Relaxed surfaces of CuGa5Se8 (C2)

Miller indices refer to the conventional cell with roughly a = 12.3 Å, b = 5.5 Å, c = 10.9 Å, beta = 116.3°. A slab's termination, or an adsorbate's site, needn't be the most stable one. Unless it was free, the lattice is the bulk crystal's, which may come from another functional.

A (20-1) slab (2 Cu, 10 Ga and 16 Se atoms), relaxed in r2SCAN+rVV10 with the first 10 atoms held:
28
Lattice="5.4333 0 0 2.7167 9.8381 0 0 0 26.105" pbc="T T F"
Ga 2.802 9.252 10.878
Se 4.165 1.336 11.319
Se 4.151 4.887 12.014
Ga 5.374 6.99 12.392
Se 3.984 8.82 12.929
Cu 2.714 0.888 13.176
Se 1.267 2.794 13.422
Ga 2.657 4.625 13.959
Se 6.867 6.728 14.337
Se 4.165 0.441 15.032
Se 3.831 2.135 7.218
Cu 5.387 0.676 7.849
Se 4.03 5.884 8.164
Ga 5.049 3.831 8.362
Se 4.248 9.327 8.873
Ga 2.773 1.482 9.398
Se 1.326 3.446 9.955
Ga 2.751 5.488 10.143
Se 6.698 7.359 10.328
Ga 5.544 2.35 15.527
Se 3.994 4.271 15.959
Ga 5.422 6.189 16.306
Se 4.083 8.216 16.395
Ga 2.782 0.399 17.03
Se 1.368 2.211 17.495
Ga 2.282 7.954 17.975
Se 6.883 5.785 18.105
Se 6.742 9.754 19.005

A (100) slab (4 Cu, 20 Ga and 32 Se atoms), relaxed in r2SCAN+rVV10:
56
Lattice="10.8341 0 0 0 10.8666 0 0 0 25.2287" pbc="T T F"
Ga 4.514 6.297 6.963
Cu 0.022 10.813 8.103
Se 4.24 9.642 8.248
Se 1.544 1.545 8.326
Se 1.248 6.555 8.264
Se 9.277 9.27 8.303
Se 4.016 4.01 8.375
Se 6.772 6.8 8.354
Se 7.269 1.809 8.487
Se 8.965 3.537 8.483
Ga 10.799 7.944 9.715
Ga 2.79 10.804 9.704
Ga 2.647 5.412 9.785
Ga 5.461 8.267 9.765
Ga 10.803 2.498 9.916
Ga 5.466 2.897 9.924
Ga 7.942 5.427 9.956
Ga 8.259 10.757 9.952
Se 1.283 9.519 11.198
Se 4.186 1.244 11.284
Se 1.231 4.112 11.327
Se 9.537 6.634 11.283
Se 4.143 6.725 11.263
Se 6.704 9.569 11.334
Se 9.621 1.148 11.455
Se 6.648 4.174 11.504
Cu 8.127 2.635 12.614
Ga 2.71 2.659 12.614
Ga 2.71 8.135 12.614
Cu 8.127 8.084 12.614
Se 9.606 4.174 13.724
Se 6.634 1.148 13.773
Se 1.234 1.244 13.945
Se 4.189 4.112 13.902
Se 6.717 6.634 13.946
Se 9.55 9.569 13.894
Se 1.277 6.725 13.966
Se 4.137 9.519 14.03
Ga 5.451 2.498 15.312
Ga 10.788 2.897 15.305
Ga 8.312 5.427 15.273
Ga 7.995 10.757 15.277
Ga 2.773 5.412 15.444
Ga 5.455 7.944 15.514
Ga 10.793 8.267 15.464
Ga 2.63 10.804 15.525
Se 8.985 1.809 16.742
Se 7.289 3.537 16.746
Se 3.876 1.545 16.903
Se 1.404 4.01 16.854
Se 9.482 6.8 16.874
Se 6.977 9.27 16.926
Se 4.172 6.555 16.965
Se 1.18 9.642 16.981
Cu 5.398 10.813 17.126
Ga 0.906 6.297 18.266

A (201) slab (3 Cu, 15 Ga and 24 Se atoms), relaxed in r2SCAN+rVV10 with the first 15 atoms held:
42
Lattice="5.4333 0 0 2.7167 14.6322 0 0 0 27.0356" pbc="T T F"
Cu 2.714 5.42 11.465
Se 6.709 9.572 11.755
Ga 2.657 14.042 12.021
Se 4.165 3.624 12.115
Se 4.151 12.274 12.873
Ga 2.802 1.919 13.074
Se 1.267 6.265 13.191
Ga 2.684 10.433 13.518
Se 6.7 14.602 13.844
Ga 5.518 4.315 13.961
Se 4.151 8.592 14.162
Se 1.448 2.61 14.921
Ga 2.657 6.825 15.015
Se 6.709 11.295 15.28
Cu 5.431 0.814 15.57
Se 4.201 5.594 6.998
Se 1.605 8.09 7.881
Se 3.88 1.939 8.129
Cu 5.472 9.615 8.303
Ga 3.031 4.153 8.376
Ga 5.474 6.445 8.834
Se 3.874 10.953 9.093
Ga 2.917 0.651 9.745
Se 1.222 4.528 9.784
Ga 2.772 8.866 9.859
Se 6.829 13.223 10.014
Se 4.211 7.209 10.775
Ga 5.349 11.437 10.936
Se 1.186 1.335 11.166
Se 3.928 4.898 15.824
Ga 5.329 9.501 16.174
Se 4.169 13.632 16.213
Se 1.429 7.647 16.984
Se 3.921 1.664 17.23
Ga 5.663 5.595 17.288
Ga 2.828 11.975 17.306
Se 3.97 9.971 17.976
Ga 5.517 14.29 18.166
Ga 5.759 1.995 18.616
Se 1.164 4.238 18.849
Se 6.796 12.515 19.034
Se 1.519 0.59 19.974
